Relaxed surfaces of ZrO2 (P21/m)

Miller indices refer to the conventional cell with roughly a = 10.4 Å, b = 3.5 Å, c = 27.9 Å, beta = 101.7°. A slab's termination, or an adsorbate's site, needn't be the most stable one. Unless it was free, the lattice is the bulk crystal's, which may come from another functional.

A (21-2) slab (208 O and 104 Zr atoms), relaxed in r2SCAN with the first 154 atoms held:
312
Lattice="12.4759 0 0 4.3317 27.5901 0 0 0 29.1254" pbc="T T F"
Zr 10.072 5.857 11.931
O 8.119 13.128 11.948
O 14.232 13.116 11.865
Zr 12.13 19.676 11.856
Zr 16.166 24.775 11.934
O 10.249 26.703 11.946
O 9.911 3.739 12.045
O 5.74 17.493 11.984
O 3.758 3.642 12.112
Zr 14.185 10.965 12.059
O 12.094 17.524 12.058
O 6.875 3.028 12.175
Zr 7.043 23.655 12.207
Zr 5.059 9.866 12.329
O 3.074 17.109 12.326
O 9.204 17.103 12.255
O 1.049 3.364 12.415
Zr 9.153 14.953 12.446
O 7.045 21.49 12.436
O 13.172 21.518 12.359
O 5.012 7.73 12.521
O 11.146 7.658 12.459
O 4.168 21.058 12.642
O 2.135 7.298 12.727
Zr 12.502 13.835 12.717
O 10.51 21.129 12.704
O 8.131 25.423 12.748
O 8.483 7.27 12.804
O 6.106 11.678 12.837
Zr 4.12 18.922 12.834
O 12.452 11.685 12.908
Zr 2.137 5.132 12.956
O 14.78 25.76 12.987
O 9.561 11.263 13.105
Zr 7.471 17.823 13.104
O 11.745 25.049 13.117
O 5.422 25.145 13.051
O 11.407 2.085 13.216
Zr 5.49 4.012 13.229
O 3.44 11.295 13.179
O 13.536 15.66 13.215
Zr 11.584 22.931 13.232
Zr 9.526 9.112 13.307
O 7.424 15.672 13.298
O 2.407 1.433 13.523
O 4.525 15.259 13.488
Zr 14.922 21.782 13.499
Zr 12.878 7.991 13.58
O 10.881 15.275 13.565
O 8.504 19.65 13.602
O 6.44 5.861 13.669
Zr 4.484 13.114 13.685
O 14.855 19.636 13.679
Zr 6.611 26.902 13.66
O 12.876 5.844 13.803
O 11.954 19.261 13.863
Zr 9.832 25.723 13.852
O 9.945 5.421 13.973
O 3.825 5.513 14.042
Zr 7.835 11.986 13.958
O 5.849 19.251 13.953
O 15.923 23.574 13.979
O 9.804 23.666 14.048
O 13.9 9.836 14.068
Zr 11.914 17.101 14.063
Zr 9.917 3.364 14.169
O 7.795 9.826 14.158
O 6.872 23.243 14.218
O 4.894 9.451 14.342
Zr 2.789 15.973 14.336
Zr 0.662 2.185 14.361
O 11.244 9.437 14.419
Zr 6.87 21.096 14.441
O 13.308 23.226 14.352
O 0.534 0.064 14.498
Zr 4.827 7.305 14.522
O 2.748 13.828 14.533
O 8.868 13.812 14.456
O 12.325 13.415 14.723
Zr 10.223 19.976 14.714
Zr 8.165 6.156 14.789
O 6.213 13.427 14.806
O 3.833 17.792 14.842
Zr 14.259 25.075 14.792
O 8.342 27.002 14.805
O 8.004 4.038 14.904
Zr 12.278 11.265 14.917
O 10.187 17.824 14.916
O 4.968 3.327 15.034
O 1.851 3.942 14.97
O 7.297 17.402 15.113
Zr 5.136 23.955 15.065
Zr 3.153 10.165 15.187
O 13.643 17.409 15.184
O 11.265 21.817 15.217
O 11.618 3.664 15.273
O 9.239 7.958 15.317
Zr 7.246 15.252 15.304
O 5.138 21.789 15.294
O 3.105 8.029 15.379
O 14.737 21.357 15.501
O 12.704 7.597 15.585
Zr 10.595 14.134 15.575
O 8.603 21.429 15.562
O 6.224 25.723 15.606
O 6.576 7.569 15.662
O 4.199 11.978 15.695
Zr 14.689 19.222 15.692
Zr 12.706 5.432 15.814
O 10.545 11.984 15.767
O 12.873 26.059 15.846
O 15.991 25.445 15.909
O 7.654 11.563 15.963
O 14.009 11.594 16.037
Zr 5.564 18.122 15.962
O 9.838 25.349 15.976
O 9.5 2.384 16.075
Zr 3.583 4.312 16.087
O 11.629 15.959 16.073
Zr 9.677 23.23 16.09
Zr 7.619 9.411 16.165
O 5.517 15.971 16.156
O 2.618 15.558 16.346
O 0.5 1.732 16.381
Zr 10.971 8.29 16.438
O 8.974 15.575 16.423
Zr 13.015 22.082 16.357
O 4.533 6.161 16.527
Zr 2.577 13.413 16.543
O 6.597 19.949 16.46
O 12.948 19.935 16.537
Zr 4.704 27.202 16.518
O 10.969 6.144 16.661
O 10.047 19.561 16.722
Zr 7.925 26.022 16.71
O 8.038 5.72 16.831
Zr 5.928 12.285 16.816
O 3.942 19.551 16.811
O 14.016 23.873 16.837
O 1.918 5.813 16.9
O 11.993 10.135 16.926
Zr 10.007 17.401 16.921
O 7.897 23.966 16.906
Zr 8.01 3.664 17.028
O 5.888 10.125 17.016
O 4.965 23.542 17.076
Zr 11.231 2.484 17.219
O 2.987 9.751 17.201
Zr 13.358 16.273 17.194
O 11.401 23.525 17.21
O 9.337 9.737 17.277
O 6.961 14.111 17.314
Zr 4.963 21.396 17.3
O 11.103 0.363 17.356
O 2.578 1.94 7.55
O 10.241 5.882 7.886
O 1.035 4.856 8.104
O 5.313 9.858 8.31
O 8.646 8.849 8.421
Zr 1.178 2.928 8.568
Zr 4.256 1.898 8.657
O 8.943 27.587 8.681
O 3.614 12.78 8.82
O 12.801 13.79 8.75
Zr 8.842 6.943 8.858
Zr 11.884 5.581 9
O 5.429 3.638 9.102
O 11.662 3.503 9.249
O 11.11 16.76 9.217
O 7.812 17.755 9.161
Zr 3.83 10.886 9.268
Zr 6.979 9.58 9.351
O 8.304 2.491 9.468
O 15.215 21.778 9.517
O 3.754 6.851 9.569
O 6.882 7.428 9.571
O 12.949 7.523 9.594
O 6.074 20.694 9.554
O 2.853 3.251 9.686
Zr 11.309 14.868 9.663
Zr 14.453 13.531 9.807
O 7.934 11.485 9.927
O 13.251 24.677 9.925
O 9.965 25.327 9.869
O 11.238 10.788 9.994
O 1.896 11.367 10.044
Zr 6.288 18.842 10.046
Zr 4.039 4.939 10.119
O 10.361 7.154 10.112
Zr 9.47 17.544 10.211
Zr 7.272 3.659 10.315
O 2.918 15.452 10.318
O 0.81 1.861 10.362
O 6.209 14.824 10.385
O 9.388 15.352 10.447
Zr 13.704 22.843 10.366
O 16.253 25.61 10.353
Zr 11.493 8.872 10.509
O 5.298 11.187 10.524
O 8.362 5.592 10.633
Zr 4.424 21.485 10.562
Zr 8.788 26.878 10.586
O 4.354 1.405 10.677
Zr 2.256 7.582 10.656
O 10.39 19.457 10.718
O 13.676 18.879 10.786
O 4.358 19.297 10.813
Zr 6.444 12.894 10.858
O 12.766 15.158 10.928
Zr 11.552 25.215 10.919
O 2.212 5.528 10.985
Zr 9.706 11.56 11.033
O 11.819 5.181 11.105
O 3.361 9.487 11.056
Zr 13.877 16.934 11.217
O 8.62 22.84 11.155
O 5.361 23.21 11.164
O 11.659 23.189 11.204
Zr 11.78 3.097 11.285
O 5.623 5.316 11.286
O 9.621 9.486 11.333
O 7.74 19.128 11.315
O 6.744 9.165 11.387
O 10.824 13.436 11.441
Zr 4.661 15.58 11.434
Zr 2.549 1.908 11.517
Zr 6.744 7.029 11.58
Zr 8.831 20.935 11.593
O 6.944 27.382 11.6
O 13.127 9.18 11.66
O 4.604 13.506 11.713
O 15.033 23.036 11.737
Zr 3.01 7.762 17.422
O 13.371 14.136 17.487
O 12.537 4.083 17.594
Zr 6.228 6.367 17.587
O 10.5 13.748 17.568
Zr 8.296 20.223 17.588
Zr 12.472 25.307 17.561
O 14.39 18.073 17.67
O 6.473 27.252 17.699
Zr 10.415 11.676 17.797
O 6.315 4.35 17.938
O 4.256 13.798 17.857
O 8.33 18.115 17.878
Zr 15.746 24.214 17.924
O 3.045 3.76 18.001
O 7.352 8.092 17.971
Zr 13.644 10.367 18.026
O 5.476 17.746 17.961
O 9.368 22.05 18.03
O 9.692 4 18.113
Zr 5.385 15.663 18.203
O 11.701 17.776 18.206
O 15.75 22.092 18.249
O 2.33 12.066 18.346
Zr 8.646 14.357 18.38
O 12.882 21.668 18.36
O 4.346 25.98 18.362
O 10.73 7.936 18.474
O 1.421 8.399 18.497
Zr 1.461 4.787 18.636
O 4.742 7.807 18.553
Zr 12.852 19.568 18.564
O 6.677 21.765 18.571
Zr 10.63 5.818 18.715
O 9.775 16.071 18.737
O 5.713 11.897 18.835
O 8.863 12.419 18.85
Zr 3.618 18.341 18.753
O 11.158 26.311 18.761
O 12.172 11.796 18.942
Zr 7.84 23.565 18.933
O 8.188 25.681 18.873
O 14.081 25.803 18.992
Zr 5.654 9.767 19.075
O 4.714 20.083 19.147
Zr 8.8 8.439 19.211
O 13.134 15.904 19.246
Zr 11.043 22.151 19.155
O 11.121 1.854 19.278
O 7.147 15.784 19.333
O 3.837 16.44 19.264
Zr 15.536 27.527 19.32
Zr 13.082 13.739 19.498
Zr 6.053 26.227 19.454
Zr 3.77 12.396 19.602
O 8.111 19.894 19.641
O 12.134 23.946 19.584
O 12.383 5.614 19.671
O 9.011 6.566 19.739
O 14.599 19.74 19.711
O 11.277 20.296 19.672
Zr 8.052 17.697 19.892
O 6.263 24.31 19.901
Zr 11.213 16.369 20.007
O 15.577 23.875 19.99
O 7.332 9.533 20.115
O 4.014 10.495 20.072
Zr 15.544 21.637 20.249
O 9.596 23.564 20.158
Zr 10.737 25.291 20.313
Zr 6.194 20.347 20.389
O 2.275 13.455 20.531
O 11.439 14.485 20.493
O 4.744 27.332 20.458
Zr 13.729 24.298 20.75
O 9.707 17.438 20.935
O 6.408 18.471 20.88
O 4.714 21.448 21.321
O 13.908 22.435 21.258
O 12.214 25.481 21.587

A (010) slab (208 O and 104 Zr atoms), relaxed in r2SCAN with the first 156 atoms held:
312
Lattice="10.3955 0 0 5.1986 27.44 0 0 0 27.0715" pbc="T T F"
O 2.722 1.412 10.949
Zr 4.8 1.392 10.949
O 6.226 3.076 10.949
O 0.927 3.178 10.949
Zr 8.305 3.328 10.949
O 4.486 5.09 10.949
O 9.446 5.121 10.949
Zr 1.12 5.297 10.949
O 2.409 7.034 10.949
O 7.731 7.099 10.949
Zr 4.488 7.248 10.949
O 5.714 9.032 10.949
O 11.071 9.012 10.949
Zr 7.788 9.243 10.949
O 3.976 10.992 10.949
O 9.044 10.993 10.949
Zr 11.119 11.182 10.949
O 12.359 12.946 10.949
O 7.303 12.954 10.949
Zr 4.037 13.15 10.949
O 5.277 14.913 10.949
O 10.626 14.916 10.949
Zr 7.352 15.108 10.949
O 3.547 16.888 10.949
O 8.605 16.865 10.949
Zr 10.682 17.076 10.949
O 6.86 18.819 10.949
O 11.923 18.841 10.949
Zr 13.985 19.049 10.949
O 4.841 20.829 10.949
O 10.171 20.793 10.949
Zr 6.941 20.973 10.949
O 8.142 22.704 10.949
O 13.482 22.789 10.949
Zr 10.168 22.97 10.949
O 11.474 24.672 10.949
Zr 13.516 24.855 10.949
O 6.771 24.982 10.949
O 9.845 26.708 10.949
O 5.749 0.732 12.673
O 8.823 2.458 12.673
Zr 2.078 2.585 12.673
O 4.12 2.768 12.673
Zr 5.426 4.47 12.673
O 2.112 4.651 12.673
O 7.452 4.735 12.673
Zr 8.653 6.467 12.673
O 5.423 6.647 12.673
O 10.753 6.611 12.673
Zr 1.609 8.391 12.673
O 3.671 8.599 12.673
O 8.734 8.621 12.673
Zr 4.912 10.364 12.673
O 6.989 10.575 12.673
O 12.047 10.552 12.673
Zr 8.242 12.332 12.673
O 4.968 12.524 12.673
O 10.317 12.527 12.673
Zr 11.557 14.29 12.673
O 3.235 14.494 12.673
O 8.291 14.486 12.673
Zr 4.475 16.258 12.673
O 6.55 16.447 12.673
O 11.618 16.448 12.673
Zr 7.806 18.197 12.673
O 4.523 18.428 12.673
O 9.88 18.408 12.673
Zr 11.106 20.192 12.673
O 7.863 20.341 12.673
O 13.185 20.406 12.673
Zr 14.474 22.143 12.673
O 6.148 22.319 12.673
O 11.108 22.35 12.673
Zr 7.289 24.112 12.673
O 14.667 24.261 12.673
O 9.368 24.364 12.673
Zr 10.794 26.048 12.673
O 12.872 26.028 12.673
O 2.722 1.412 14.398
Zr 4.8 1.392 14.398
O 6.226 3.076 14.398
O 0.927 3.178 14.398
Zr 8.305 3.328 14.398
O 4.486 5.09 14.398
O 9.446 5.121 14.398
Zr 1.12 5.297 14.398
O 2.409 7.034 14.398
O 7.731 7.099 14.398
Zr 4.488 7.248 14.398
O 5.714 9.032 14.398
O 11.071 9.012 14.398
Zr 7.788 9.243 14.398
O 3.976 10.992 14.398
O 9.044 10.993 14.398
Zr 11.119 11.182 14.398
O 12.359 12.946 14.398
O 7.303 12.954 14.398
Zr 4.037 13.15 14.398
O 5.277 14.913 14.398
O 10.626 14.916 14.398
Zr 7.352 15.108 14.398
O 3.547 16.888 14.398
O 8.605 16.865 14.398
Zr 10.682 17.076 14.398
O 6.86 18.819 14.398
O 11.923 18.841 14.398
Zr 13.985 19.049 14.398
O 4.841 20.829 14.398
O 10.171 20.793 14.398
Zr 6.941 20.973 14.398
O 8.142 22.704 14.398
O 13.482 22.789 14.398
Zr 10.168 22.97 14.398
O 11.474 24.672 14.398
Zr 13.516 24.855 14.398
O 6.771 24.982 14.398
O 9.845 26.708 14.398
O 5.749 0.732 16.122
O 8.823 2.458 16.122
Zr 2.078 2.585 16.122
O 4.12 2.768 16.122
Zr 5.426 4.47 16.122
O 2.112 4.651 16.122
O 7.452 4.735 16.122
Zr 8.653 6.467 16.122
O 5.423 6.647 16.122
O 10.753 6.611 16.122
Zr 1.609 8.391 16.122
O 3.671 8.599 16.122
O 8.734 8.621 16.122
Zr 4.912 10.364 16.122
O 6.989 10.575 16.122
O 12.047 10.552 16.122
Zr 8.242 12.332 16.122
O 4.968 12.524 16.122
O 10.317 12.527 16.122
Zr 11.557 14.29 16.122
O 3.235 14.494 16.122
O 8.291 14.486 16.122
Zr 4.475 16.258 16.122
O 6.55 16.447 16.122
O 11.618 16.448 16.122
Zr 7.806 18.197 16.122
O 4.523 18.428 16.122
O 9.88 18.408 16.122
Zr 11.106 20.192 16.122
O 7.863 20.341 16.122
O 13.185 20.406 16.122
Zr 14.474 22.143 16.122
O 6.148 22.319 16.122
O 11.108 22.35 16.122
Zr 7.289 24.112 16.122
O 14.667 24.261 16.122
O 9.368 24.364 16.122
Zr 10.794 26.048 16.122
O 12.872 26.028 16.122
O 6.719 2.669 7.224
O 4.184 11.205 7.349
O 7.068 19.035 7.35
O 10.237 26.952 7.311
O 4.813 5.241 7.401
O 7.882 7.331 7.353
O 11.31 9.213 7.366
O 7.509 13.161 7.358
O 10.838 15.132 7.354
O 3.734 17.1 7.359
O 10.221 21.032 7.384
O 7.965 22.773 7.376
O 9.431 5.203 7.489
O 2.465 6.859 7.481
O 5.697 8.929 7.479
O 9.068 10.891 7.462
O 12.367 12.845 7.477
O 5.288 14.819 7.465
O 8.617 16.765 7.473
O 11.913 18.774 7.451
O 4.85 20.709 7.501
O 13.988 23.178 7.527
O 11.291 24.551 7.505
Zr 4.508 7.196 7.637
Zr 7.744 9.277 7.629
Zr 11.116 11.175 7.642
Zr 4.02 13.16 7.637
Zr 7.337 15.117 7.636
Zr 10.666 17.092 7.639
Zr 13.956 19.053 7.637
Zr 6.921 21.008 7.634
O 2.953 1.443 7.712
Zr 4.982 1.408 7.657
O 0.711 3.272 7.7
Zr 1.075 5.276 7.709
Zr 10.037 23.061 7.668
Zr 8.511 3.352 7.771
O 6.045 25.205 7.805
Zr 14.474 24.996 7.921
Zr 10.998 20.257 9.041
Zr 10.859 25.987 8.987
O 7.514 4.634 9.117
Zr 8.608 6.538 9.054
Zr 11.983 8.419 9.096
Zr 4.851 10.386 9.072
O 6.953 10.572 9.146
Zr 8.2 12.364 9.083
Zr 11.508 14.321 9.075
O 3.207 14.486 9.149
Zr 4.425 16.288 9.079
O 6.521 16.437 9.148
Zr 7.756 18.235 9.062
O 9.848 18.394 9.147
O 13.141 20.4 9.146
Zr 2.142 2.533 9.165
O 4.266 2.843 9.239
Zr 5.425 4.526 9.208
O 2.203 4.667 9.245
O 10.74 6.617 9.183
O 3.662 8.556 9.15
O 8.778 8.66 9.241
O 10.296 12.507 9.152
Zr 14.446 22.092 9.169
O 6.141 22.236 9.207
Zr 7.102 24.159 9.202
O 9.24 24.404 9.165
O 13.091 25.937 9.156
O 5.875 0.717 9.306
O 8.882 2.319 9.329
O 5.523 6.683 9.284
O 12.12 10.576 9.264
O 5.013 12.549 9.253
O 8.344 14.511 9.255
O 11.671 16.48 9.254
O 4.565 18.454 9.256
O 7.934 20.38 9.251
O 11.112 22.391 9.256
O 4.612 24.208 9.64
O 10.982 3.232 17.431
O 6.712 25.121 17.742
O 4.482 5.049 17.815
O 7.66 7.06 17.821
O 11.029 8.986 17.815
O 3.923 10.96 17.818
O 7.25 12.929 17.816
O 10.581 14.891 17.818
O 3.474 16.864 17.807
O 6.816 18.78 17.831
O 10.071 20.757 17.787
O 13.391 22.773 17.827
O 11.328 24.597 17.832
O 9.719 26.723 17.765
O 2.503 1.503 17.916
O 6.354 3.036 17.907
Zr 8.492 3.281 17.869
O 9.453 5.204 17.865
Zr 1.148 5.348 17.902
O 2.453 7.04 17.926
O 5.746 9.046 17.924
O 9.073 11.003 17.923
O 12.387 12.954 17.922
O 5.298 14.933 17.919
O 8.641 16.868 17.926
O 11.932 18.884 17.921
O 4.854 20.823 17.889
Zr 10.169 22.914 17.864
Zr 13.452 24.907 17.907
Zr 4.596 7.183 18.031
Zr 7.838 9.205 18.01
Zr 11.169 11.152 17.992
Zr 4.086 13.119 17.997
Zr 7.394 15.076 17.988
Zr 10.743 17.054 17.999
Zr 3.611 19.021 17.976
Zr 6.986 20.902 18.018
O 8.08 22.806 17.954
Zr 4.735 1.453 18.085
Zr 1.12 2.444 19.151
O 9.549 2.235 19.267
Zr 7.083 24.088 19.3
Zr 5.557 4.379 19.403
Zr 8.673 6.432 19.437
Zr 1.638 8.387 19.435
Zr 4.928 10.348 19.432
Zr 8.257 12.323 19.435
Zr 11.574 14.28 19.434
Zr 4.478 16.265 19.43
Zr 7.85 18.163 19.442
Zr 11.086 20.244 19.435
Zr 14.519 22.164 19.363
O 14.883 24.168 19.371
Zr 10.612 26.032 19.415
O 12.641 25.997 19.36
O 1.606 4.262 19.545
O 4.303 2.888 19.567
O 10.744 6.731 19.571
O 3.681 8.666 19.621
O 6.977 10.675 19.599
O 10.306 12.621 19.606
O 3.227 14.595 19.595
O 6.526 16.549 19.61
O 9.897 18.511 19.593
O 13.129 20.581 19.591
O 6.163 22.237 19.582
O 7.629 4.667 19.695
O 5.374 6.408 19.687
O 8.526 8.405 19.722
O 11.861 10.34 19.712
O 4.756 12.308 19.717
O 8.085 14.279 19.714
O 11.41 16.235 19.722
O 4.284 18.227 19.705
O 7.712 20.109 19.718
O 10.781 22.199 19.671
O 5.357 0.488 19.761
O 8.875 24.771 19.847

A (21-2) slab (208 O and 104 Zr atoms), relaxed in r2SCAN with the first 179 atoms held:
312
Lattice="12.4759 0 0 4.3317 27.5901 0 0 0 30.1228" pbc="T T F"
O 6.919 7.43 11.764
O 6.075 20.759 11.886
O 12.417 20.83 11.948
O 4.042 6.998 11.971
O 10.39 6.97 12.047
Zr 14.409 13.536 11.96
O 10.038 25.124 11.992
O 8.013 11.379 12.08
Zr 6.027 18.623 12.078
Zr 4.044 4.833 12.199
O 1.883 11.386 12.152
O 4.211 25.46 12.231
O 11.468 10.964 12.348
Zr 9.378 17.523 12.347
O 7.329 24.846 12.294
O 5.347 10.995 12.423
O 13.652 24.75 12.361
O 0.838 1.786 12.46
Zr 7.397 3.713 12.472
O 2.967 15.361 12.459
O 9.331 15.372 12.541
Zr 13.491 22.632 12.476
Zr 11.433 8.812 12.55
O 6.432 14.96 12.732
Zr 4.353 21.483 12.742
O 4.314 1.134 12.766
Zr 2.309 7.691 12.823
O 12.788 14.976 12.808
O 10.411 19.35 12.846
O 8.347 5.562 12.913
Zr 6.391 12.814 12.929
O 4.286 19.336 12.922
Zr 8.518 26.603 12.903
O 2.307 5.545 13.047
O 13.861 18.962 13.107
Zr 11.739 25.424 13.095
O 11.852 5.121 13.216
Zr 9.742 11.687 13.202
O 7.756 18.952 13.196
O 5.354 23.274 13.222
O 5.732 5.214 13.286
O 3.331 9.537 13.312
Zr 13.821 16.802 13.307
O 11.71 23.367 13.292
Zr 11.824 3.065 13.413
O 9.702 9.526 13.401
O 8.779 22.943 13.461
Zr 2.569 1.886 13.605
O 6.801 9.152 13.586
Zr 4.696 15.674 13.579
O 15.215 22.926 13.595
O 13.151 9.138 13.662
O 10.775 13.512 13.7
Zr 8.777 20.797 13.685
O 6.773 27.355 13.742
Zr 6.734 7.005 13.766
O 4.655 13.529 13.777
Zr 10.072 5.857 14.032
O 8.119 13.128 14.049
O 14.232 13.116 13.967
Zr 12.13 19.676 13.958
Zr 16.166 24.775 14.036
O 10.249 26.703 14.048
O 9.911 3.739 14.147
O 5.74 17.493 14.085
O 3.758 3.642 14.214
Zr 14.185 10.965 14.161
O 12.094 17.524 14.16
O 6.875 3.028 14.277
Zr 7.043 23.655 14.309
Zr 5.059 9.866 14.43
O 3.074 17.109 14.428
O 9.204 17.103 14.356
O 1.049 3.364 14.516
Zr 9.153 14.953 14.548
O 7.045 21.49 14.537
O 13.172 21.518 14.461
O 5.012 7.73 14.622
O 11.146 7.658 14.56
O 4.168 21.058 14.744
O 2.135 7.298 14.829
Zr 12.502 13.835 14.818
O 10.51 21.129 14.806
O 8.131 25.423 14.85
O 8.483 7.27 14.906
O 6.106 11.678 14.938
Zr 4.12 18.922 14.936
O 12.452 11.685 15.01
Zr 2.137 5.132 15.057
O 14.78 25.76 15.089
O 9.561 11.263 15.206
Zr 7.471 17.823 15.206
O 11.745 25.049 15.219
O 5.422 25.145 15.153
O 11.407 2.085 15.318
Zr 5.49 4.012 15.33
O 3.44 11.295 15.281
O 13.536 15.66 15.317
Zr 11.584 22.931 15.334
Zr 9.526 9.112 15.408
O 7.424 15.672 15.4
O 2.407 1.433 15.625
O 4.525 15.259 15.59
Zr 14.922 21.782 15.6
Zr 12.878 7.991 15.681
O 10.881 15.275 15.667
O 8.504 19.65 15.704
O 6.44 5.861 15.771
Zr 4.484 13.114 15.787
O 14.855 19.636 15.78
Zr 6.611 26.902 15.762
O 12.876 5.844 15.905
O 11.954 19.261 15.965
Zr 9.832 25.723 15.953
O 9.945 5.421 16.075
O 3.825 5.513 16.144
Zr 7.835 11.986 16.06
O 5.849 19.251 16.055
O 15.923 23.574 16.081
O 9.804 23.666 16.15
O 13.9 9.836 16.17
Zr 11.914 17.101 16.165
Zr 9.917 3.364 16.271
O 7.795 9.826 16.259
O 6.872 23.243 16.32
O 4.894 9.451 16.444
Zr 2.789 15.973 16.437
Zr 0.662 2.185 16.463
O 11.244 9.437 16.521
Zr 6.87 21.096 16.543
O 13.308 23.226 16.454
O 0.534 0.064 16.6
Zr 4.827 7.305 16.624
O 2.748 13.828 16.635
O 8.868 13.812 16.558
O 12.325 13.415 16.825
Zr 10.223 19.976 16.816
Zr 8.165 6.156 16.891
O 6.213 13.427 16.907
O 3.833 17.792 16.944
Zr 14.259 25.075 16.894
O 8.342 27.002 16.906
O 8.004 4.038 17.005
Zr 12.278 11.265 17.019
O 10.187 17.824 17.018
O 4.968 3.327 17.135
O 1.851 3.942 17.072
O 7.297 17.402 17.214
Zr 5.136 23.955 17.167
Zr 3.153 10.165 17.289
O 13.643 17.409 17.286
O 11.265 21.817 17.319
O 11.618 3.664 17.375
O 9.239 7.958 17.419
Zr 7.246 15.252 17.406
O 5.138 21.789 17.396
O 3.105 8.029 17.48
O 14.737 21.357 17.602
O 12.704 7.597 17.687
Zr 10.595 14.134 17.677
O 8.603 21.429 17.664
O 6.224 25.723 17.708
O 6.576 7.569 17.764
O 4.199 11.978 17.797
Zr 14.689 19.222 17.794
Zr 12.706 5.432 17.916
O 10.545 11.984 17.868
O 12.873 26.059 17.947
O 15.991 25.445 18.011
O 7.654 11.563 18.065
O 14.009 11.594 18.139
Zr 5.564 18.122 18.064
O 9.838 25.349 18.077
O 9.5 2.384 18.176
Zr 3.583 4.312 18.189
O 11.629 15.959 18.175
Zr 9.677 23.23 18.192
Zr 7.619 9.411 18.267
O 5.517 15.971 18.258
O 3.222 4.516 7.493
Zr 2.995 2.649 7.938
O 7.594 3.578 8.466
O 1.246 3.427 8.61
O 4.783 2.672 8.807
Zr 2.073 5.476 8.943
O 2.797 7.397 8.873
O 5.879 6.434 9.06
O 12.762 6.567 9.201
O 13.238 10.466 9.207
Zr 5.931 4.44 9.336
O 10.074 11.65 9.259
O 2.58 1.557 9.617
O 5.017 15.661 9.603
Zr 9.044 3.762 9.749
O 8.335 14.636 9.651
Zr 13.415 8.559 9.777
O 10.102 5.495 9.928
O 12.461 19.578 9.85
O 5.925 26.227 9.892
Zr 4.471 7.482 10.029
O 3.909 5.197 10.104
Zr 8.565 12.768 10.127
O 3.319 18.621 10.063
Zr 11.751 11.368 10.28
O 10.738 22.589 10.319
O 7.362 23.409 10.258
O 5.273 9.362 10.394
O 7.614 4.99 10.549
O 8.523 8.767 10.478
Zr 3.475 16.752 10.478
O 11.603 9.176 10.556
Zr 4.355 1.541 10.75
Zr 1.182 2.775 10.669
O 1.34 4.811 10.742
Zr 6.67 15.373 10.667
Zr 10.893 20.75 10.723
O 12.652 13.3 10.812
O 8.91 27.273 10.841
Zr 8.688 6.854 10.927
O 2.578 8.97 10.896
O 3.464 12.714 10.871
O 6.639 13.207 10.894
Zr 14.032 19.39 11.018
Zr 5.796 24.826 10.984
O 11.665 3.469 11.148
Zr 11.937 5.631 11.051
O 5.683 3.391 11.239
O 7.577 17.271 11.201
O 8.672 2.679 11.317
Zr 3.634 10.771 11.336
O 10.918 16.727 11.27
O 14.047 17.197 11.265
O 9.981 13.035 11.414
Zr 8.905 23.346 11.363
Zr 6.988 9.543 11.586
O 9.073 21.16 11.638
O 14.999 21.299 11.573
O 2.969 3.022 11.693
O 13.051 7.381 11.7
Zr 11.11 14.778 11.716
O 4.918 16.931 11.785
O 2.665 15.581 18.422
O 0.36 1.667 18.508
Zr 10.921 8.177 18.521
O 6.583 19.936 18.519
Zr 12.995 21.971 18.487
Zr 4.741 27.167 18.549
Zr 2.601 13.482 18.669
O 8.923 15.671 18.698
O 12.979 19.917 18.719
O 12.007 9.966 18.808
O 10.13 19.608 18.803
Zr 7.947 26.005 18.787
O 11.042 6.225 18.937
O 4.313 6.322 18.867
Zr 5.877 12.151 18.895
O 7.941 23.925 19.033
O 14 23.875 18.962
O 1.737 5.77 19.102
Zr 10.028 17.503 19.065
O 3.891 19.641 19.093
O 6.975 13.941 19.206
O 5.069 23.577 19.161
Zr 10.984 2.196 19.273
Zr 2.773 7.463 19.343
O 2.9 9.724 19.314
O 6.062 10.231 19.346
Zr 13.312 16.168 19.252
O 11.066 0.111 19.382
O 9.38 9.622 19.401
Zr 5.039 21.465 19.434
O 11.38 23.61 19.545
O 3.367 3.223 19.603
O 14.422 17.922 19.613
Zr 8.269 20.212 19.603
Zr 12.632 25.222 19.635
O 10.346 13.739 19.683
O 13.524 14.254 19.728
O 4.34 13.637 19.808
O 6.424 27.214 19.755
Zr 10.288 11.532 19.91
O 9.429 21.943 20.011
Zr 15.802 24.154 19.994
Zr 13.458 10.183 20.104
O 5.333 17.724 20.081
O 8.492 18.316 20.118
O 11.794 17.609 20.206
Zr 5.286 15.522 20.3
Zr 8.435 14.201 20.472
O 6.808 21.629 20.527
O 12.797 21.663 20.507
O 3.503 22.284 20.539
O 4.336 25.841 20.525
O 13.597 8.349 20.57
Zr 12.751 19.447 20.765
O 8.634 12.319 20.916
Zr 3.427 18.168 20.87
O 8.106 25.659 20.866
O 11.919 11.303 20.981
O 14.062 25.694 20.979
Zr 7.855 23.545 21.119
O 10.665 1.685 21.26
O 3.63 16.292 21.31
Zr 10.896 22.09 21.312
O 6.923 15.294 21.378
Zr 15.442 27.39 21.394
Zr 6.081 26.246 21.546
O 14.391 19.229 21.821
O 11.106 20.218 21.771
O 6.242 24.326 22.023
O 9.509 23.259 22.225
O 4.664 27.374 22.453
